Relaxed structures from a DFT study of interstitial O at the Σ3 (112)[1-10] symmetric tilt grain boundary in CsCl-type IrAl

They can include metastable forms and reference structures, such as a clean host or a free molecule. Learned potentials proposed many of the starting structures, and made any amorphous part.

A periodic cell (Al80Ir80O), relaxed in r2SCAN with the first 24 atoms held:
161
Lattice="8.4672 5.1851 0 -8.4672 5.1851 0 0 0 24.7844" pbc="T T T"
Ir -2.117 1.778 0
Ir 2.117 1.778 0
Al -6.35 4.373 0
Al -2.117 4.373 0
Al 2.117 4.373 0
Al 6.35 4.373 0
Ir -2.117 6.963 0
Ir 2.117 6.963 0
Al 0 0.901 1.334
Al -4.234 6.087 1.334
Al 0 6.087 1.334
Al 4.234 6.087 1.334
Ir -4.233 3.48 1.367
Ir 0 3.48 1.367
Ir 4.233 3.48 1.367
Ir 0 8.665 1.367
Al 0 0.901 23.45
Ir -4.233 3.48 23.418
Ir 0 3.48 23.418
Ir 4.233 3.48 23.418
Al -4.234 6.087 23.45
Al 0 6.087 23.45
Al 4.234 6.087 23.45
Ir 0 8.665 23.418
Al -2.117 2.601 2.489
Al 2.116 2.601 2.488
Ir -6.352 5.205 2.513
Ir -2.118 5.2 2.519
Ir 2.115 5.202 2.517
Ir 6.349 5.2 2.518
Al -2.118 7.785 2.489
Al 2.117 7.787 2.488
Al -4.235 4.332 3.739
Al -0.002 4.332 3.74
Al 4.232 4.331 3.739
Al -0.002 9.518 3.739
Ir -0.002 1.736 3.768
Ir -4.234 6.92 3.771
Ir -0.002 6.92 3.768
Ir 4.234 6.92 3.768
Ir -2.119 3.458 4.968
Ir 2.116 3.459 4.965
Al -6.351 6.05 4.957
Al -2.117 6.047 4.958
Al 6.35 6.049 4.958
Al 2.116 6.052 4.952
Ir -2.118 8.644 4.966
Ir 2.116 8.655 4.951
Ir -0.003 0.002 6.181
Al -0.001 2.588 6.183
Ir -4.234 5.181 6.185
Ir 0 5.181 6.183
Ir 4.235 5.182 6.18
Al -4.233 7.772 6.186
Al -0.002 7.778 6.18
Al 4.233 7.777 6.183
Ir -2.117 1.719 7.406
Ir 2.115 1.718 7.402
Al -6.351 4.317 7.408
Al -2.115 4.312 7.416
Al 2.12 4.317 7.396
Al 6.348 4.314 7.414
Ir -2.113 6.899 7.398
Ir 2.113 6.93 7.363
Al -0.003 0.844 8.639
Ir -4.234 3.437 8.603
Ir 0.005 3.437 8.595
Ir 4.238 3.43 8.593
Al -4.235 6.028 8.633
Al 0.008 6.042 8.642
Al 4.232 6.033 8.623
Ir -0.002 8.637 8.583
Ir -6.347 5.145 9.85
Ir -2.119 5.16 9.847
Ir 2.14 5.176 9.766
Al -2.125 2.557 9.899
Al 2.132 2.575 9.89
Ir 6.332 5.155 9.853
Al 2.105 7.748 9.875
Al -2.125 7.763 9.882
Ir 0.013 1.681 11.015
Al -0.094 4.243 10.97
Ir -4.189 6.837 11.02
Ir 4.207 6.864 11.022
Ir -0.029 6.954 11.01
Al -0.019 9.47 11.046
Al -4.241 4.259 11.052
Al 4.224 4.263 11.051
Ir 2.367 3.101 12.394
Ir -2.209 3.36 12.392
O 0.906 4.624 12.39
Al -6.354 5.876 12.393
Al -2.108 5.984 12.393
Al 2.113 6 12.395
Al 6.361 5.982 12.393
Ir -2.127 8.595 12.393
Ir 2.079 8.557 12.392
Al -4.24 4.259 13.734
Al 4.225 4.263 13.736
Al -0.018 9.47 13.741
Ir 0.015 1.682 13.771
Al -0.09 4.243 13.815
Ir -4.187 6.837 13.766
Ir 4.208 6.865 13.764
Ir -0.027 6.954 13.776
Al -2.124 2.558 14.887
Al 2.133 2.576 14.898
Ir -6.347 5.145 14.936
Ir -2.118 5.159 14.939
Ir 6.332 5.155 14.932
Al 2.106 7.749 14.91
Al -2.124 7.763 14.904
Ir 2.141 5.176 15.018
Al -0.002 0.845 16.148
Al 0.009 6.043 16.144
Ir -4.233 3.437 16.183
Ir 0.006 3.437 16.191
Ir 4.238 3.43 16.193
Al -4.234 6.028 16.153
Al 4.233 6.034 16.162
Ir -0.002 8.637 16.203
Ir -2.117 1.719 17.379
Ir 2.116 1.717 17.384
Al -6.35 4.317 17.377
Al -2.114 4.312 17.369
Al 2.121 4.318 17.389
Al 6.349 4.313 17.372
Ir -2.113 6.899 17.388
Ir 2.114 6.929 17.422
Ir -0.003 0.001 18.605
Al 0 2.588 18.603
Ir -4.233 5.181 18.601
Ir 0 5.181 18.602
Ir 4.236 5.182 18.605
Al -4.232 7.772 18.599
Al -0.001 7.778 18.606
Al 4.233 7.777 18.602
Ir -2.118 3.458 19.816
Ir 2.118 3.459 19.821
Al -6.351 6.049 19.828
Al -2.116 6.047 19.826
Al 6.351 6.049 19.827
Al 2.116 6.052 19.833
Ir -2.117 8.644 19.819
Ir 2.117 8.655 19.834
Ir 0 1.736 21.016
Al -4.234 4.332 21.046
Al -0.001 4.331 21.044
Al 4.234 4.331 21.046
Ir -4.233 6.919 21.014
Ir -0.001 6.92 21.017
Ir 4.235 6.92 21.016
Al -0.001 9.518 21.046
Al -2.116 2.6 22.295
Al 2.117 2.6 22.296
Ir -6.35 5.205 22.272
Ir -2.117 5.2 22.266
Ir 2.117 5.201 22.268
Ir 6.351 5.2 22.267
Al -2.117 7.785 22.296
Al 2.117 7.787 22.297

A periodic cell (Al80Ir80O), relaxed in r2SCAN with the first 24 atoms held:
161
Lattice="8.4672 5.1851 0 -8.4672 5.1851 0 0 0 24.7844" pbc="T T T"
Ir -2.117 1.778 0
Ir 2.117 1.778 0
Al -6.35 4.373 0
Al -2.117 4.373 0
Al 2.117 4.373 0
Al 6.35 4.373 0
Ir -2.117 6.963 0
Ir 2.117 6.963 0
Al 0 0.901 1.334
Al -4.234 6.087 1.334
Al 0 6.087 1.334
Al 4.234 6.087 1.334
Ir -4.233 3.48 1.367
Ir 0 3.48 1.367
Ir 4.233 3.48 1.367
Ir 0 8.665 1.367
Al 0 0.901 23.45
Ir -4.233 3.48 23.418
Ir 0 3.48 23.418
Ir 4.233 3.48 23.418
Al -4.234 6.087 23.45
Al 0 6.087 23.45
Al 4.234 6.087 23.45
Ir 0 8.665 23.418
Al -2.117 2.602 2.491
Al 2.117 2.602 2.49
Ir -6.351 5.203 2.52
Ir -2.118 5.203 2.52
Ir 2.116 5.203 2.519
Ir 6.35 5.202 2.52
Al -2.117 7.787 2.49
Al 2.117 7.788 2.49
Al -4.234 4.333 3.741
Al -0.001 4.333 3.738
Al 4.233 4.333 3.741
Al -0.001 9.518 3.741
Ir -0.001 1.736 3.774
Ir -4.234 6.921 3.773
Ir -0.001 6.922 3.772
Ir 4.234 6.921 3.772
Ir -2.117 3.463 4.971
Ir 2.117 3.463 4.969
Al -6.35 6.052 4.961
Al -2.118 6.052 4.958
Al 2.118 6.053 4.957
Al 6.351 6.053 4.961
Ir -2.118 8.648 4.97
Ir 2.117 8.65 4.968
Ir 0 0.001 6.189
Al -4.232 2.595 6.187
Al 0 2.592 6.188
Al 4.233 2.593 6.187
Ir -4.234 5.186 6.189
Ir 0 5.184 6.181
Ir 4.235 5.187 6.187
Al 0 7.782 6.188
Ir -2.116 1.729 7.408
Ir 2.117 1.726 7.407
Al -6.351 4.323 7.417
Al -2.115 4.324 7.421
Al 2.119 4.321 7.409
Al 6.349 4.324 7.417
Ir -2.117 6.91 7.402
Ir 2.119 6.917 7.394
Al 0.001 0.856 8.638
Ir 4.235 3.445 8.599
Ir -4.228 3.451 8.604
Ir 0.002 3.451 8.604
Al -4.229 6.035 8.636
Al -0.001 6.036 8.606
Al 4.235 6.039 8.633
Ir -0.005 8.653 8.597
Ir 2.115 5.178 9.831
Al -2.114 2.589 9.895
Al 2.116 2.59 9.892
Ir -6.348 5.165 9.859
Ir -2.1 5.177 9.873
Ir 6.344 5.175 9.856
Al -2.133 7.783 9.884
Al 2.139 7.778 9.876
Ir -0.005 6.972 10.898
Ir 0.003 1.692 11.018
Al -0.002 4.21 11.04
Al 4.246 4.281 11.047
Ir -4.233 6.88 11.005
Ir 4.237 6.891 11.015
Al -4.244 4.28 11.051
Al -0.012 9.471 11.053
Ir 2.283 3.288 12.392
Ir -2.19 3.399 12.393
O 0.407 5.475 12.394
Al 2.254 5.925 12.394
Al -6.353 5.951 12.394
Al -2.253 6.003 12.394
Al 6.357 5.996 12.393
Ir -2.144 8.598 12.393
Ir 2.099 8.555 12.393
Al -0.002 4.209 13.747
Al -4.243 4.28 13.736
Al 4.246 4.28 13.739
Al -0.012 9.471 13.734
Ir 0.003 1.692 13.769
Ir -4.232 6.881 13.782
Ir 4.238 6.89 13.771
Ir -0.004 6.972 13.889
Al -2.113 2.59 14.891
Al 2.117 2.59 14.894
Ir -6.348 5.165 14.927
Ir -2.1 5.177 14.913
Ir 6.344 5.175 14.93
Al -2.132 7.783 14.902
Al 2.14 7.778 14.91
Ir 2.115 5.178 14.956
Al 0.001 0.856 16.148
Ir 4.235 3.446 16.187
Ir -4.228 3.451 16.182
Ir 0.002 3.451 16.183
Al -4.229 6.035 16.15
Al -0.001 6.036 16.181
Al 4.236 6.04 16.153
Ir -0.005 8.653 16.189
Ir -2.115 1.729 17.378
Ir 2.117 1.726 17.379
Al -6.351 4.323 17.369
Al -2.115 4.324 17.365
Al 2.119 4.321 17.377
Al 6.35 4.324 17.37
Ir -2.116 6.91 17.384
Ir 2.119 6.917 17.392
Ir 0 0.001 18.597
Al -4.232 2.595 18.599
Al 0.001 2.592 18.598
Al 4.233 2.593 18.599
Ir -4.233 5.186 18.597
Ir 0.001 5.183 18.604
Ir 4.235 5.187 18.599
Al 0 7.782 18.597
Ir -2.117 3.463 19.814
Ir 2.117 3.463 19.817
Al -6.35 6.052 19.824
Al -2.117 6.051 19.827
Al 2.118 6.053 19.829
Al 6.352 6.052 19.824
Ir -2.118 8.648 19.815
Ir 2.117 8.65 19.818
Ir 0 1.735 21.011
Al -4.233 4.333 21.044
Al -0.001 4.332 21.047
Al 4.233 4.333 21.044
Ir -4.234 6.921 21.012
Ir 0 6.922 21.013
Ir 4.235 6.921 21.012
Al 0 9.517 21.044
Al -2.116 2.602 22.294
Al 2.117 2.601 22.295
Ir -6.35 5.202 22.266
Ir -2.117 5.202 22.265
Ir 2.117 5.203 22.266
Ir 6.35 5.201 22.264
Al -2.116 7.787 22.295
Al 2.117 7.787 22.295

A periodic cell (Al80Ir80O), relaxed in r2SCAN with the first 24 atoms held:
161
Lattice="8.4672 5.1851 0 -8.4672 5.1851 0 0 0 24.7844" pbc="T T T"
Ir -2.117 1.778 0
Ir 2.117 1.778 0
Al -6.35 4.373 0
Al -2.117 4.373 0
Al 2.117 4.373 0
Al 6.35 4.373 0
Ir -2.117 6.963 0
Ir 2.117 6.963 0
Al 0 0.901 1.334
Al -4.234 6.087 1.334
Al 0 6.087 1.334
Al 4.234 6.087 1.334
Ir -4.233 3.48 1.367
Ir 0 3.48 1.367
Ir 4.233 3.48 1.367
Ir 0 8.665 1.367
Al 0 0.901 23.45
Ir -4.233 3.48 23.418
Ir 0 3.48 23.418
Ir 4.233 3.48 23.418
Al -4.234 6.087 23.45
Al 0 6.087 23.45
Al 4.234 6.087 23.45
Ir 0 8.665 23.418
Al -2.114 2.603 2.489
Al 2.118 2.606 2.489
Ir -6.349 5.204 2.514
Ir -2.114 5.205 2.515
Ir 2.118 5.206 2.514
Ir 6.352 5.205 2.518
Al -2.115 7.792 2.491
Al 2.119 7.787 2.482
Al -4.226 4.337 3.731
Al 0.004 4.339 3.739
Al 4.237 4.339 3.74
Al 0.001 9.526 3.742
Ir 0.003 1.742 3.768
Ir -4.229 6.929 3.762
Ir 0.004 6.929 3.767
Ir 4.239 6.923 3.767
Al -6.346 6.062 4.949
Al -2.107 6.061 4.95
Ir 2.125 8.649 4.948
Ir -2.107 3.465 4.961
Ir 2.121 3.48 4.95
Al 2.122 6.056 4.96
Al 6.357 6.056 4.962
Ir -2.114 8.657 4.966
Ir 0.005 0.009 6.184
Al -4.218 2.589 6.178
Al 0.007 2.605 6.19
Al 4.238 2.607 6.18
Ir -4.211 5.191 6.154
Ir 0.001 5.199 6.18
Ir 4.239 5.191 6.188
Al 0.009 7.79 6.184
Ir 2.123 1.766 7.349
Al -6.331 4.317 7.333
Ir -2.096 1.719 7.402
Al -2.107 4.331 7.41
Al 2.112 4.328 7.415
Al 6.362 4.334 7.436
Ir -2.108 6.931 7.39
Ir 2.123 6.913 7.399
Ir -4.189 3.429 8.555
Ir -0.011 3.484 8.597
Ir 4.233 3.463 8.607
Al -4.196 6.066 8.582
Al -0.003 6.06 8.636
Al 4.236 6.051 8.645
Ir 0.022 8.655 8.603
Al 0.024 0.898 8.684
Ir -6.189 5.116 9.61
Al -2.182 2.636 9.879
Al 2.065 2.565 9.888
Ir -2.142 5.207 9.855
Ir 2.114 5.172 9.857
Ir 6.351 5.203 9.886
Al -2.138 7.779 9.883
Al 2.13 7.788 9.929
Al -0.043 4.35 11.044
Ir -4.275 6.876 11.01
Ir 0 6.881 11.025
Ir 4.214 6.878 11.046
Al -0.119 9.32 11.043
Ir -0.214 1.931 11.106
Al -4.292 4.268 11.071
Al 4.214 4.268 11.058
O -7.43 5.429 11.331
Ir 2.078 3.37 12.405
Ir -2.241 3.459 12.433
Al 2.108 5.926 12.404
Al -2.143 6 12.398
Al 6.314 6.011 12.432
Ir -2.15 8.589 12.407
Al -6.25 5.975 12.544
Ir 2.165 8.399 12.579
Al -0.043 4.248 13.733
Al 4.219 4.276 13.742
Ir -0.033 1.697 13.803
Al -4.262 4.266 13.753
Ir -0.027 6.843 13.79
Ir -4.233 6.899 13.785
Ir 4.244 6.853 13.8
Al -0.006 9.428 13.759
Al -2.13 2.574 14.906
Al 2.091 2.561 14.907
Ir 2.099 5.134 14.94
Ir 6.346 5.145 14.948
Ir -2.148 5.155 14.945
Al -2.116 7.754 14.909
Ir -6.366 5.135 14.962
Al 2.101 7.715 14.961
Al -0.013 0.837 16.165
Ir -4.247 3.425 16.202
Ir -0.012 3.437 16.204
Ir 4.222 3.429 16.189
Al -4.246 6.021 16.16
Al -0.02 6.012 16.158
Al 4.224 6.011 16.161
Ir -0.011 8.613 16.201
Ir -2.127 1.708 17.393
Ir 2.108 1.707 17.392
Al -6.359 4.3 17.391
Al -2.127 4.306 17.375
Al 2.107 4.301 17.377
Al 6.338 4.305 17.377
Ir -2.129 6.894 17.391
Ir 2.105 6.886 17.4
Al -0.009 2.581 18.605
Ir -4.242 5.172 18.608
Ir -0.01 5.174 18.61
Ir 4.224 5.17 18.606
Al -4.242 7.765 18.602
Al -0.011 7.763 18.608
Al 4.227 7.763 18.607
Ir -0.008 10.357 18.608
Ir 2.11 3.45 19.821
Ir -2.124 3.452 19.822
Al -6.357 6.04 19.831
Al -2.123 6.041 19.831
Al 2.11 6.037 19.837
Al 6.344 6.04 19.83
Ir -2.124 8.636 19.82
Ir 2.11 8.635 19.825
Ir -0.005 1.729 21.017
Al -4.238 4.325 21.048
Al -0.005 4.325 21.047
Al 4.229 4.324 21.047
Ir -4.238 6.913 21.016
Ir -0.005 6.914 21.019
Ir 4.229 6.913 21.017
Al -0.006 9.51 21.048
Al -2.118 2.597 22.297
Al 2.115 2.597 22.297
Ir -6.352 5.198 22.268
Ir -2.119 5.198 22.268
Ir 2.115 5.197 22.269
Ir 6.348 5.197 22.267
Al -2.119 7.782 22.297
Al 2.115 7.782 22.299

A periodic cell (Al80Ir80O), relaxed in r2SCAN with the first 24 atoms held:
161
Lattice="8.4672 5.1851 0 -8.4672 5.1851 0 0 0 24.7844" pbc="T T T"
Ir -2.117 1.778 0
Ir 2.117 1.778 0
Al -6.35 4.373 0
Al -2.117 4.373 0
Al 2.117 4.373 0
Al 6.35 4.373 0
Ir -2.117 6.963 0
Ir 2.117 6.963 0
Al 0 0.901 1.334
Al -4.234 6.087 1.334
Al 0 6.087 1.334
Al 4.234 6.087 1.334
Ir -4.233 3.48 1.367
Ir 0 3.48 1.367
Ir 4.233 3.48 1.367
Ir 0 8.665 1.367
Al 0 0.901 23.45
Ir -4.233 3.48 23.418
Ir 0 3.48 23.418
Ir 4.233 3.48 23.418
Al -4.234 6.087 23.45
Al 0 6.087 23.45
Al 4.234 6.087 23.45
Ir 0 8.665 23.418
Al -2.124 2.607 2.485
Al 2.11 2.609 2.489
Ir -6.358 5.214 2.508
Ir -2.126 5.208 2.514
Ir 2.109 5.208 2.514
Ir 6.342 5.206 2.516
Al -2.124 7.792 2.488
Al 2.11 7.795 2.486
Al -4.251 4.347 3.736
Al -0.016 4.344 3.734
Al 4.218 4.342 3.738
Al -0.016 9.528 3.734
Ir -0.018 1.745 3.765
Ir -4.249 6.933 3.77
Ir -0.017 6.934 3.761
Ir 4.219 6.932 3.763
Al 2.097 6.071 4.944
Ir 2.096 8.68 4.942
Ir -2.144 3.477 4.957
Ir 2.093 3.476 4.963
Al -6.373 6.067 4.95
Al -2.14 6.067 4.956
Al 6.325 6.06 4.951
Ir -2.138 8.659 4.966
Al -4.265 2.615 6.173
Al -0.034 2.608 6.166
Al 4.205 2.612 6.191
Ir -4.264 5.209 6.185
Ir -0.029 5.213 6.161
Ir 4.203 5.196 6.175
Ir 8.436 5.2 6.18
Al -0.027 7.8 6.177
Ir 2.086 6.966 7.334
Ir -2.168 1.729 7.381
Ir 2.076 1.743 7.395
Al -6.387 4.346 7.415
Al -2.158 4.342 7.394
Al 6.315 4.331 7.419
Al 2.076 4.352 7.406
Ir -2.149 6.928 7.402
Ir -0.084 3.454 8.539
Al -0.057 0.849 8.615
Ir -4.272 3.48 8.597
Ir 4.196 3.467 8.606
Al -0.018 6.056 8.611
Al 4.211 6.071 8.618
Ir -0.032 8.643 8.605
Al -4.282 6.071 8.651
Ir 2.13 5.305 9.749
Al 2.132 2.619 9.808
Ir -2.179 5.199 9.833
Al -2.182 2.593 9.86
Ir 6.269 5.129 9.857
Ir -6.403 5.206 9.874
Al -2.152 7.772 9.91
Al 2.104 7.813 9.88
Ir -0.208 1.589 10.977
Al -0.133 4.419 10.97
Ir 0.004 6.9 11.014
Ir 4.218 6.916 11.022
Al -4.249 4.302 11.059
Al 4.174 4.304 11.096
Ir -4.271 6.907 11.07
Al -0.034 9.466 11.061
O 1.11 3.171 11.177
Ir -2.046 3.403 12.394
Al -6.325 5.949 12.434
Al 2.166 5.919 12.38
Al -2.122 5.979 12.414
Al 6.353 5.96 12.41
Ir -2.059 8.549 12.417
Ir 2.155 8.561 12.41
Ir 2.428 3.318 12.76
Al -4.178 4.264 13.743
Al 0.041 9.433 13.733
Ir 0.071 1.652 13.787
Al 0.08 4.22 13.763
Al 4.37 4.292 13.8
Ir 0.055 6.834 13.755
Ir -4.135 6.855 13.845
Ir 4.271 6.873 13.766
Al -2.065 2.546 14.881
Ir -2.054 5.117 14.941
Ir 6.4 5.138 14.949
Al -2.046 7.724 14.917
Al 2.152 7.727 14.902
Al 2.165 2.519 15.025
Ir -6.302 5.118 14.953
Ir 2.172 5.153 14.988
Al 0.043 0.822 16.157
Ir -4.191 3.414 16.187
Ir 0.039 3.413 16.206
Ir 4.29 3.413 16.229
Al -4.178 5.993 16.176
Al 0.047 6.005 16.153
Al 4.276 6.013 16.161
Ir 0.039 8.601 16.185
Ir -2.081 1.697 17.387
Ir 2.154 1.687 17.417
Al -6.312 4.286 17.38
Al -2.081 4.291 17.375
Al 2.155 4.296 17.39
Al 6.391 4.294 17.384
Ir -2.071 6.876 17.397
Ir 2.151 6.888 17.398
Al 0.026 2.57 18.61
Ir -4.202 5.159 18.611
Ir 0.03 5.161 18.61
Ir 4.263 5.165 18.613
Al -4.198 7.753 18.616
Al 0.031 7.754 18.604
Al 4.263 7.755 18.603
Ir 0.029 10.346 18.607
Ir -2.095 3.442 19.821
Ir 2.139 3.442 19.827
Al -6.328 6.028 19.845
Al -2.092 6.031 19.833
Al 2.138 6.033 19.833
Al 6.372 6.034 19.829
Ir -2.093 8.628 19.823
Ir 2.139 8.628 19.823
Ir 0.014 1.722 21.019
Al -4.218 4.318 21.049
Al 0.015 4.32 21.048
Al 4.249 4.321 21.049
Ir -4.216 6.907 21.02
Ir 0.016 6.909 21.019
Ir 4.25 6.909 21.018
Al 0.015 9.505 21.048
Al -2.11 2.594 22.297
Al 2.123 2.594 22.299
Ir -6.343 5.193 22.27
Ir -2.109 5.194 22.268
Ir 2.124 5.195 22.269
Ir 6.358 5.194 22.267
Al -2.109 7.779 22.298
Al 2.124 7.779 22.298

A periodic cell (Al80Ir80O), relaxed in r2SCAN with the first 24 atoms held:
161
Lattice="8.4672 5.1851 0 -8.4672 5.1851 0 0 0 24.7844" pbc="T T T"
Ir -2.117 1.778 0
Ir 2.117 1.778 0
Al -6.35 4.373 0
Al -2.117 4.373 0
Al 2.117 4.373 0
Al 6.35 4.373 0
Ir -2.117 6.963 0
Ir 2.117 6.963 0
Al 0 0.901 1.334
Al -4.234 6.087 1.334
Al 0 6.087 1.334
Al 4.234 6.087 1.334
Ir -4.233 3.48 1.367
Ir 0 3.48 1.367
Ir 4.233 3.48 1.367
Ir 0 8.665 1.367
Al 0 0.901 23.45
Ir -4.233 3.48 23.418
Ir 0 3.48 23.418
Ir 4.233 3.48 23.418
Al -4.234 6.087 23.45
Al 0 6.087 23.45
Al 4.234 6.087 23.45
Ir 0 8.665 23.418
Al -2.117 2.589 2.489
Al 2.116 2.589 2.492
Ir -6.352 5.189 2.516
Ir -2.118 5.189 2.518
Ir 2.115 5.189 2.519
Ir 6.348 5.189 2.518
Al -2.119 7.774 2.49
Al 2.116 7.773 2.488
Al -4.235 4.311 3.739
Al -0.001 4.31 3.743
Al 4.229 4.31 3.743
Al -0.004 9.495 3.74
Ir -0.003 1.713 3.769
Ir -4.236 6.899 3.772
Ir -0.003 6.898 3.769
Ir 4.231 6.898 3.768
Al -6.355 6.015 4.95
Ir -2.118 3.43 4.965
Ir 2.113 3.428 4.971
Al -2.118 6.018 4.958
Al 2.114 6.017 4.957
Al 6.346 6.018 4.957
Ir -2.124 8.614 4.968
Ir 2.113 8.614 4.961
Al -0.005 2.551 6.187
Ir -4.234 5.141 6.178
Ir 0.001 5.146 6.185
Ir 4.225 5.143 6.185
Al -4.237 7.737 6.198
Al -0.004 7.736 6.183
Al 4.233 7.735 6.181
Ir -0.009 10.326 6.18
Ir -2.123 1.671 7.394
Ir 2.111 1.663 7.385
Al -6.355 4.263 7.4
Al -2.115 4.273 7.416
Al 2.118 4.279 7.431
Al 6.331 4.264 7.415
Ir -2.116 6.856 7.397
Ir 2.115 6.864 7.394
Al -0.018 0.78 8.629
Ir -4.226 3.382 8.589
Ir -0.006 3.393 8.593
Ir 4.21 3.364 8.627
Al -4.215 5.96 8.62
Al 0.022 5.979 8.646
Al 4.215 5.971 8.642
Ir -0.016 8.566 8.591
Al 2.035 2.527 9.763
Ir -6.348 5.053 9.796
Ir 6.292 5.078 9.822
Al -2.149 2.536 9.863
Ir -2.037 5.094 9.85
Ir 2.124 5.118 9.895
Al -2.083 7.713 9.886
Al 2.121 7.711 9.886
Ir -0.166 1.603 10.975
Al -4.211 4.215 11.04
Ir -4.026 6.706 10.988
Ir 0.028 6.856 11.035
Ir 4.235 6.862 11.033
Al -0.022 9.425 11.037
Al 0.039 4.184 11.102
Al 4.244 4.242 11.095
O 2.527 2.135 11.434
Ir -2.119 3.398 12.398
Al -6.535 5.944 12.435
Al -2.075 5.983 12.4
Al 6.351 5.988 12.404
Al 2.123 6.085 12.431
Ir -2.105 8.607 12.405
Ir 2.112 8.621 12.39
Ir 2.137 3.679 12.702
Al -4.221 4.376 13.704
Al -0.019 9.535 13.732
Ir 0.024 1.796 13.787
Al -0.008 4.377 13.775
Al 4.27 4.379 13.768
Ir -4.188 6.968 13.801
Ir -0.003 6.963 13.781
Ir 4.252 6.965 13.778
Al -2.108 2.634 14.903
Ir -6.338 5.227 14.924
Ir -2.102 5.206 14.929
Ir 6.358 5.222 14.94
Al -2.107 7.819 14.909
Al 2.126 7.834 14.904
Al 2.137 2.64 14.955
Ir 2.116 5.281 15.002
Al 0.009 0.911 16.147
Al -4.221 6.093 16.147
Ir -4.226 3.508 16.178
Ir 0.004 3.5 16.207
Ir 4.243 3.505 16.205
Al 0.005 6.098 16.165
Al 4.237 6.1 16.162
Ir 0.007 8.693 16.185
Ir -2.114 1.766 17.388
Ir 2.124 1.765 17.394
Al -6.343 4.365 17.373
Al -2.112 4.362 17.373
Al 2.122 4.374 17.384
Al 6.357 4.363 17.376
Ir -2.109 6.95 17.385
Ir 2.123 6.968 17.405
Ir 0.004 0.038 18.601
Al -4.23 2.634 18.599
Al 0.003 2.629 18.605
Al 4.239 2.629 18.604
Ir -4.228 5.223 18.6
Ir 0.003 5.222 18.61
Ir 4.24 5.223 18.609
Al 0.006 7.817 18.602
Ir -2.115 3.49 19.819
Ir 2.12 3.49 19.821
Al -6.347 6.078 19.832
Al -2.114 6.078 19.829
Al 2.12 6.083 19.831
Al 6.354 6.08 19.828
Ir -2.113 8.675 19.818
Ir 2.12 8.68 19.823
Ir 0.002 1.756 21.016
Al -4.232 4.352 21.046
Al 0.001 4.352 21.048
Al 4.235 4.352 21.047
Ir -4.231 6.941 21.015
Ir 0.001 6.942 21.017
Ir 4.237 6.942 21.016
Al 0.003 9.537 21.046
Al -2.116 2.612 22.295
Al 2.117 2.613 22.297
Ir -6.349 5.213 22.268
Ir -2.116 5.213 22.267
Ir 2.118 5.213 22.268
Ir 6.352 5.212 22.267
Al -2.116 7.797 22.296
Al 2.118 7.799 22.295
